Relaxed structures from a DFT study of these cases:
- the reaction Ga* + NMe3(g) → Ga(NMe3)* at a top Ga atom (originally bonded to 3 F and 2 O) on fluorinated β-Ga2O3(010), with 11.6 F per nm²
- the reaction Ga(NMe3)* + 3 F* → Ga vacancy + GaF3(NMe3)(g) at a top Ga atom (originally bonded to 3 F and 2 O) on fluorinated β-Ga2O3(010), with 11.6 F per nm²
- the reaction Ga* + 3 F* → Ga vacancy + GaF3(g) at a top Ga atom (originally bonded to 3 F and 2 O) on fluorinated β-Ga2O3(010), with 11.6 F per nm²
- the reaction Ga* + 3 F* + NMe3(g) → Ga vacancy + GaF3(NMe3)(g) at a top Ga atom (originally bonded to 3 F and 2 O) on fluorinated β-Ga2O3(010), with 11.6 F per nm²
- the vacancy left by removing a top Ga atom (originally bonded to 3 F and 2 O) and 3 F on fluorinated β-Ga2O3(010), with 11.6 F per nm²
- a top Ga atom (originally bonded to 3 F and 2 O) carrying 1 NMe3 on fluorinated β-Ga2O3(010), with 11.6 F per nm²

They can include metastable forms and reference structures, such as a clean host or a free molecule. Learned potentials proposed many of the starting structures, and made any amorphous part.

A slab (C3F32Ga48H9NO56), relaxed in r2SCAN+rVV10 with the first 48 atoms held:
149
Lattice="11.595 0 0 -2.9132 11.8541 0 0 0 30" pbc="T T F"
F 0.421 1.846 6.002
F 6.207 1.847 6.006
F 2.45 10.017 6.001
F 8.243 10.016 6
F 1.438 5.93 6.186
F 7.235 5.929 6.186
F 4.337 5.929 6.371
F 10.134 5.93 6.371
Ga 0.072 5.023 7.224
Ga 5.868 5.022 7.224
Ga 2.802 6.839 7.224
Ga 8.6 6.838 7.224
F 1.545 0.019 7.572
F 7.342 0.02 7.572
Ga 1.18 1.976 7.566
Ga 6.975 1.976 7.567
O 1.456 3.825 7.609
F 4.438 3.794 7.647
O 7.253 3.825 7.608
F 10.237 3.793 7.646
O 1.418 8.035 7.608
O 7.216 8.034 7.609
F -1.565 8.067 7.646
F 4.232 8.066 7.645
Ga 1.692 9.885 7.566
Ga 7.489 9.884 7.566
F 1.327 11.842 7.574
F 7.126 11.844 7.573
O 0.003 5.939 8.832
O 2.871 5.923 8.832
O 5.801 5.938 8.832
O 8.669 5.922 8.832
O 2.711 2.022 8.922
O 8.508 2.022 8.923
Ga 2.882 4.02 8.894
Ga 8.68 4.019 8.893
Ga -0.009 7.841 8.893
Ga 5.79 7.84 8.894
O 0.161 9.838 8.921
O 5.959 9.839 8.92
Ga 4.268 1.071 9.055
Ga 10.066 1.071 9.054
O 0.104 1.823 9.086
O 5.9 1.823 9.087
O 2.77 10.037 9.085
O 8.567 10.038 9.085
Ga -1.396 10.79 9.053
Ga 4.402 10.79 9.053
Ga 5.764 4.841 10.314
Ga -0.035 4.85 10.32
Ga 2.906 7.02 10.313
Ga 8.715 7.008 10.322
O 4.159 3.963 10.365
O 9.958 3.965 10.373
O -1.28 7.897 10.377
O 4.514 7.895 10.373
O 1.539 3.846 10.47
O 7.331 3.837 10.474
O 1.341 8.03 10.473
O 7.137 8.005 10.462
O 4.267 0.089 10.628
O 10.067 0.056 10.585
Ga 1.341 1.858 10.567
Ga 7.126 1.852 10.574
Ga 1.527 10.03 10.572
Ga 7.328 9.999 10.552
O -1.393 11.807 10.577
O 4.414 11.799 10.58
Ga 2.985 4.075 11.872
Ga 8.787 4.058 11.891
O 0.062 5.883 11.853
O 5.869 5.859 11.854
O 2.812 5.994 11.85
O 8.613 5.971 11.854
Ga -0.099 7.807 11.895
Ga 5.698 7.769 11.88
O 2.791 2.078 12.016
O 8.589 2.08 11.984
O 0.085 9.803 11.992
O 5.884 9.764 11.973
Ga 10.162 1.08 12.125
O 5.97 1.934 12.111
O 0.169 1.969 12.084
O 8.51 9.882 12.063
O 2.681 9.954 12.102
Ga -1.493 10.785 12.11
Ga 4.316 10.775 12.115
Ga 4.358 1.06 12.234
O 4.23 4.103 13.338
O 10.021 4.11 13.377
Ga 5.865 4.844 13.383
Ga 0.051 4.874 13.38
Ga 2.808 7.038 13.363
Ga 8.623 6.978 13.386
O -1.348 7.741 13.367
O 4.463 7.731 13.357
O 1.609 3.927 13.503
O 7.418 3.898 13.539
O 7.064 7.923 13.5
O 1.247 7.964 13.508
Ga 7.233 9.927 13.528
O 1.445 0.012 13.602
Ga 1.452 1.917 13.574
Ga 7.238 1.883 13.584
Ga 1.436 10.01 13.616
O 4.404 11.838 13.606
O 7.23 11.831 13.603
O 4.322 0.067 13.816
F -0.106 2.145 14.819
O 8.678 2.091 14.846
Ga 3.119 4.005 14.821
F 2.735 5.95 14.839
O -0.007 9.739 14.843
F 3.01 9.651 14.756
O 5.859 9.701 14.847
F 8.767 9.667 14.798
F 5.724 2.131 14.857
O 2.819 2.174 14.927
Ga 8.929 3.944 14.882
F 0.076 5.928 14.881
F 5.916 5.925 14.869
F 8.598 5.918 14.88
Ga -0.256 7.894 14.873
Ga 5.548 7.862 14.868
Ga 10.068 0.894 15.21
Ga -1.436 10.905 15.177
Ga 4.499 10.886 15.194
Ga 4.22 1.027 15.502
F 3.162 11.723 16.097
F 8.633 11.826 16.062
F 4.016 4.322 16.304
F -0.264 11.81 16.278
F 5.882 11.819 16.269
F 9.547 4.085 16.511
F 4.818 7.746 16.454
F -0.936 7.754 16.479
H 5.531 3.215 17.285
H 6.543 1.749 17.412
N 4.461 1.409 17.541
H 3.126 3.057 17.576
C 5.661 2.261 17.785
H 2.384 1.475 17.946
C 3.256 2.109 18.08
H 0.875 11.342 18.15
H 2.641 11.537 18.131
C 4.611 0.164 18.356
H 5.754 2.422 18.862
H 3.421 2.29 19.144
H 4.589 0.454 19.409

A molecule (C3F3GaH9N), relaxed in r2SCAN+rVV10:
17
C3F3GaH9N
Ga -1.61 -0.775 0.551
F -2.391 -1.102 -0.985
F -1.042 -2.177 1.44
F -2.315 0.511 1.513
N 0.129 0.063 -0.044
C -0.18 1.281 -0.823
C 0.856 -0.916 -0.882
C 0.92 0.403 1.158
H -0.784 1.005 -1.684
H 0.748 1.756 -1.155
H -0.742 1.969 -0.193
H 1.804 -0.486 -1.218
H 0.239 -1.17 -1.742
H 1.043 -1.813 -0.294
H 1.871 0.854 0.863
H 1.102 -0.506 1.729
H 0.351 1.103 1.768
